Relaxed crystal structures

MnZn5Sn5SiSb3As9 (P1), relaxed in r2SCAN+rVV10:
{"group": "P1", "cell": {"a": 8.409, "b": 7.223, "c": 11.07, "alpha": 89.98, "beta": 112.13, "gamma": 90.05}, "sites": [["Si", "1a", 0.0411, 0.9115, 0.3481], ["Mn", "1a", 0.5364, 0.937, 0.3375], ["Zn", "1a", 0.1998, 0.6028, 0.6661], ["Zn", "1a", 0.8676, 0.2552, -0.0022], ["Zn", "1a", 0.1297, 0.7397, 0.0044], ["Zn", "1a", 0.8081, 0.4036, 0.3336], ["Zn", "1a", 0.4601, 0.0661, 0.663], ["Sn", "1a", 0.3746, 0.2444, 0.0134], ["Sn", "1a", 0.7084, 0.5708, 0.6801], ["Sn", "1a", 0.6151, 0.7429, 0.0061], ["Sn", "1a", 0.2658, 0.4104, 0.3359], ["Sn", "1a", 0.9482, 0.0721, 0.6674], ["Sb", "1a", 0.258, 0.2597, 0.7432], ["Sb", "1a", 0.9322, 0.9225, 0.0975], ["Sb", "1a", 0.588, 0.5766, 0.4096], ["As", "1a", 0.4028, 0.9022, 0.0946], ["As", "1a", 0.067, 0.6009, 0.4267], ["As", "1a", 0.736, 0.2271, 0.7593], ["As", "1a", 0.6788, 0.4028, 0.0937], ["As", "1a", 0.3143, 0.0636, 0.422], ["As", "1a", 0.0092, 0.7371, 0.7648], ["As", "1a", 0.4853, 0.7512, 0.7496], ["As", "1a", 0.1453, 0.4192, 0.0795], ["As", "1a", 0.8372, 0.0771, 0.4094]]}

Zn6Sn5SiSb3As9 (P1), no spin, relaxed in r2SCAN+rVV10:
{"group": "P1", "cell": {"a": 8.364, "b": 7.216, "c": 11.058, "alpha": 90.05, "beta": 112.11, "gamma": 89.98}, "sites": [["Si", "1a", 0.0415, 0.9099, 0.3476], ["Zn", "1a", 0.5357, 0.9259, 0.3341], ["Zn", "1a", 0.1992, 0.6018, 0.6655], ["Zn", "1a", 0.868, 0.2552, -0.002], ["Zn", "1a", 0.1312, 0.7402, 0.0054], ["Zn", "1a", 0.8064, 0.4022, 0.3339], ["Zn", "1a", 0.4596, 0.0653, 0.6616], ["Sn", "1a", 0.3744, 0.2444, 0.0123], ["Sn", "1a", 0.7085, 0.5712, 0.6815], ["Sn", "1a", 0.6146, 0.7432, 0.0071], ["Sn", "1a", 0.268, 0.4081, 0.3358], ["Sn", "1a", 0.9454, 0.0706, 0.6659], ["Sb", "1a", 0.256, 0.2583, 0.7417], ["Sb", "1a", 0.9322, 0.9227, 0.0975], ["Sb", "1a", 0.5889, 0.5793, 0.411], ["As", "1a", 0.4039, 0.9045, 0.097], ["As", "1a", 0.0674, 0.5988, 0.426], ["As", "1a", 0.7352, 0.2273, 0.7596], ["As", "1a", 0.6788, 0.4031, 0.0939], ["As", "1a", 0.3206, 0.0599, 0.4207], ["As", "1a", 0.01, 0.7372, 0.7657], ["As", "1a", 0.4845, 0.7519, 0.7505], ["As", "1a", 0.1458, 0.4197, 0.0794], ["As", "1a", 0.8308, 0.0741, 0.4076]]}

MnZn5Sn5SiSb3As9 (P1), relaxed in r2SCANh:
{"group": "P1", "cell": {"a": 8.452, "b": 7.218, "c": 11.126, "alpha": 90.13, "beta": 112.36, "gamma": 89.96}, "sites": [["Si", "1a", 0.041, 0.9117, 0.3479], ["Mn", "1a", 0.5356, 0.9352, 0.3365], ["Zn", "1a", 0.1995, 0.6028, 0.6655], ["Zn", "1a", 0.869, 0.2552, -0.0004], ["Zn", "1a", 0.1297, 0.7411, 0.0044], ["Zn", "1a", 0.8068, 0.4052, 0.3343], ["Zn", "1a", 0.4606, 0.0678, 0.6641], ["Sn", "1a", 0.3738, 0.245, 0.0114], ["Sn", "1a", 0.7084, 0.5703, 0.6805], ["Sn", "1a", 0.6153, 0.7426, 0.0054], ["Sn", "1a", 0.266, 0.4099, 0.3352], ["Sn", "1a", 0.9472, 0.0716, 0.6666], ["Sb", "1a", 0.2551, 0.2591, 0.7429], ["Sb", "1a", 0.9311, 0.9215, 0.0988], ["Sb", "1a", 0.5866, 0.574, 0.4119], ["As", "1a", 0.4041, 0.9041, 0.0921], ["As", "1a", 0.0687, 0.602, 0.4256], ["As", "1a", 0.7389, 0.2283, 0.7603], ["As", "1a", 0.6765, 0.4036, 0.0936], ["As", "1a", 0.313, 0.0647, 0.422], ["As", "1a", 0.0072, 0.7376, 0.7641], ["As", "1a", 0.4872, 0.7506, 0.7502], ["As", "1a", 0.1481, 0.4188, 0.0801], ["As", "1a", 0.8384, 0.077, 0.4098]]}

GdZn6Sn5Sb2As9S (P1), relaxed in r2SCANh:
{"group": "P1", "cell": {"a": 8.412, "b": 7.272, "c": 11.166, "alpha": 89.52, "beta": 111.75, "gamma": 89.91}, "sites": [["Gd", "1a", 0.0261, 0.9143, 0.3084], ["Zn", "1a", 0.5381, 0.9413, 0.3406], ["Zn", "1a", 0.1953, 0.5954, 0.6605], ["Zn", "1a", 0.866, 0.2491, -0.0014], ["Zn", "1a", 0.1202, 0.7361, -0.0019], ["Zn", "1a", 0.8045, 0.3989, 0.3453], ["Zn", "1a", 0.4697, 0.075, 0.6665], ["Sn", "1a", 0.3707, 0.2462, 0.0121], ["Sn", "1a", 0.7094, 0.5753, 0.6783], ["Sn", "1a", 0.601, 0.7355, -0.0061], ["Sn", "1a", 0.2848, 0.405, 0.3465], ["Sn", "1a", 0.9429, 0.0764, 0.6675], ["Sb", "1a", 0.256, 0.256, 0.7447], ["S", "1a", 0.8865, 0.9056, 0.0483], ["Sb", "1a", 0.5904, 0.5953, 0.4111], ["As", "1a", 0.4045, 0.9048, 0.1002], ["As", "1a", 0.0711, 0.5707, 0.4251], ["As", "1a", 0.7413, 0.2371, 0.7647], ["As", "1a", 0.6793, 0.4012, 0.0998], ["As", "1a", 0.3437, 0.0716, 0.4305], ["As", "1a", 0.0083, 0.7396, 0.7608], ["As", "1a", 0.4807, 0.7523, 0.7429], ["As", "1a", 0.1461, 0.413, 0.0896], ["As", "1a", 0.8177, 0.0816, 0.4179]]}

MgMnZn4Sn6Sb3As9 (P1), relaxed in r2SCAN+rVV10:
{"group": "P1", "cell": {"a": 8.509, "b": 7.331, "c": 11.226, "alpha": 89.68, "beta": 112.06, "gamma": 90.08}, "sites": [["Mn", "1a", 0.5336, 0.9411, 0.3326], ["Mg", "1a", 0.8662, 0.2679, -0.0008], ["Zn", "1a", 0.2016, 0.5966, 0.6679], ["Zn", "1a", 0.1328, 0.736, -0.001], ["Zn", "1a", 0.8009, 0.4075, 0.3384], ["Zn", "1a", 0.4618, 0.069, 0.6669], ["Sn", "1a", 0.0404, 0.9086, 0.3466], ["Sn", "1a", 0.3745, 0.2444, 0.0155], ["Sn", "1a", 0.7071, 0.5765, 0.679], ["Sn", "1a", 0.6058, 0.7418, 0.0027], ["Sn", "1a", 0.2781, 0.4125, 0.3405], ["Sn", "1a", 0.9467, 0.075, 0.6699], ["Sb", "1a", 0.2579, 0.2571, 0.7474], ["Sb", "1a", 0.922, 0.9095, 0.0794], ["Sb", "1a", 0.5897, 0.5912, 0.4126], ["As", "1a", 0.4002, 0.9043, 0.093], ["As", "1a", 0.0715, 0.5723, 0.4326], ["As", "1a", 0.7323, 0.2339, 0.753], ["As", "1a", 0.6683, 0.411, 0.1002], ["As", "1a", 0.336, 0.075, 0.4293], ["As", "1a", 0.0087, 0.7374, 0.761], ["As", "1a", 0.4821, 0.7514, 0.748], ["As", "1a", 0.1599, 0.4245, 0.0869], ["As", "1a", 0.8227, 0.0892, 0.4164]]}
